Relaxed structures: In0.1875Ga0.8125As0.25Sb0.75/In0.5Al0.125Ga0.375As0.6875Sb0.3125 on In0.5Ga0.5As(001)

Each layer is strained to the substrate's lattice, and an alloy is one quasirandom cell.

Bulk In0.5Al0.125Ga0.375As0.6875Sb0.3125, strained in its (001) plane (2 Al, 11 As, 6 Ga, 8 In and 5 Sb atoms), relaxed in r2SCAN+rVV10:
32
Lattice="8.3 0 0 0 8.3 0 0 0 12.3022" pbc="T T T"
Al 4.215 4.12 0.603
In 8.252 4.111 0.635
In 4.12 0.038 0.671
In 0.053 0.061 0.687
As 6.106 4.117 2.102
As 6.223 0.018 2.213
Sb 2.195 4.036 2.257
As 2.104 0.139 2.351
In 6.177 6.173 3.687
In 6.111 2.112 3.786
In 2.103 6.3 3.825
Ga 2.205 2.024 3.92
Sb 0.067 2.171 5.379
As 4.099 2.082 5.5
Sb 8.246 6.097 5.496
Sb 4.192 6.232 5.602
Ga 4.209 0.131 6.997
Ga 4.123 4.038 7.049
In 8.202 0.027 7.068
Al 0.026 4.09 7.158
As 6.202 4.026 8.44
As 6.085 0.124 8.548
As 2.1 4.122 8.542
Sb 2.175 0.005 8.62
Ga 6.183 2.101 9.969
Ga 2.128 6.102 10.043
In 6.182 6.204 9.952
Ga 2.106 2.18 10.055
As 8.274 2.081 11.309
As 4.174 2.179 11.424
As 0.088 6.234 11.417
As 4.076 6.126 11.53

A superlattice of the two layers (3 Al, 21 As, 26 Ga, 19 In and 27 Sb atoms), relaxed in r2SCAN:
96
Lattice="8.3 0 0 0 8.3 0 0 0 37.2395" pbc="T T T"
Ga 4.091 3.981 0.718
Ga 0.05 4.096 0.82
In 0.098 0.007 0.945
Ga 4.027 0.155 0.935
Sb 6.196 3.985 2.253
Sb 2.107 4.124 2.403
As 2.15 0.043 2.541
Sb 6.129 0.145 2.455
In 6.135 6.152 3.914
Ga 2.147 6.291 3.902
Ga 2.019 2.033 3.987
Ga 6.292 2.135 4.076
As 0.023 2.154 5.429
Sb 4.136 2.08 5.543
Sb 0.08 6.136 5.471
Sb 4.054 6.239 5.678
In 0.001 0.104 7.026
Ga 0.029 4.031 7.014
Ga 4.121 4.105 7.138
Ga 4.142 0.062 7.174
Sb 6.24 4.09 8.638
Sb 2.055 4.071 8.661
Sb 2.119 0.058 8.77
Sb 6.174 0.05 8.763
Ga 2.093 6.179 10.155
Ga 6.198 6.193 10.183
Ga 2.088 2.107 10.356
Ga 6.195 2.099 10.371
As 0.017 2.133 11.674
Sb 0.012 6.154 11.673
As 4.115 2.086 11.768
Sb 4.128 6.212 11.782
Ga 0.028 4.042 13.165
Ga 4.145 4.029 13.24
In 0.112 0.087 13.277
Ga 4.043 0.121 13.258
Sb 6.268 4.025 14.733
Sb 6.135 0.114 14.783
Sb 2.06 4.114 14.791
As 2.176 0.063 14.868
Ga 2.119 6.318 16.231
Ga 2.038 2.014 16.367
Ga 6.316 2.071 16.439
In 6.206 6.214 16.375
As 0.04 2.019 17.794
Sb 4.162 2.128 17.895
Sb 0.149 6.297 17.923
Sb 4.022 6.19 18.005
In 0.032 4.021 19.46
Al 4.193 4.119 19.55
In 0.062 0.154 19.642
In 4.133 0.052 19.693
As 6.168 4.098 20.935
As 6.255 0.041 21.174
Sb 2.189 4.029 21.194
As 2.095 0.174 21.31
In 6.211 6.14 22.551
In 6.123 2.152 22.697
In 2.077 6.313 22.728
Ga 2.22 2.039 22.865
Sb 0.073 2.192 24.285
As 4.119 2.095 24.402
Sb 8.237 6.093 24.396
Sb 4.205 6.23 24.448
In 8.195 0.034 25.937
Ga 4.215 0.121 25.859
Ga 4.128 4.055 25.915
Al 0.031 4.099 26.049
As 6.201 4.037 27.29
As 6.082 0.126 27.404
As 2.109 4.132 27.396
Sb 2.174 0.003 27.474
Ga 6.181 2.111 28.798
In 6.182 6.206 28.787
Ga 2.105 2.189 28.893
Ga 2.128 6.098 28.89
As 8.263 2.102 30.13
As 4.18 2.192 30.239
As 0.079 6.221 30.237
As 4.083 6.12 30.352
In 4.119 0.043 31.748
Al 4.236 4.12 31.721
In 0.044 0.059 31.763
In 8.21 4.117 31.774
As 6.217 0.013 33.272
Sb 2.193 4.036 33.317
As 6.084 4.123 33.275
As 2.096 0.132 33.388
In 6.134 6.23 34.809
Ga 2.178 2.013 34.932
In 6.096 2.052 34.889
In 2.116 6.303 34.855
Sb 0.086 2.104 36.43
As 4.03 1.999 36.524
Sb 8.271 6.147 36.522
Sb 4.131 6.279 36.709
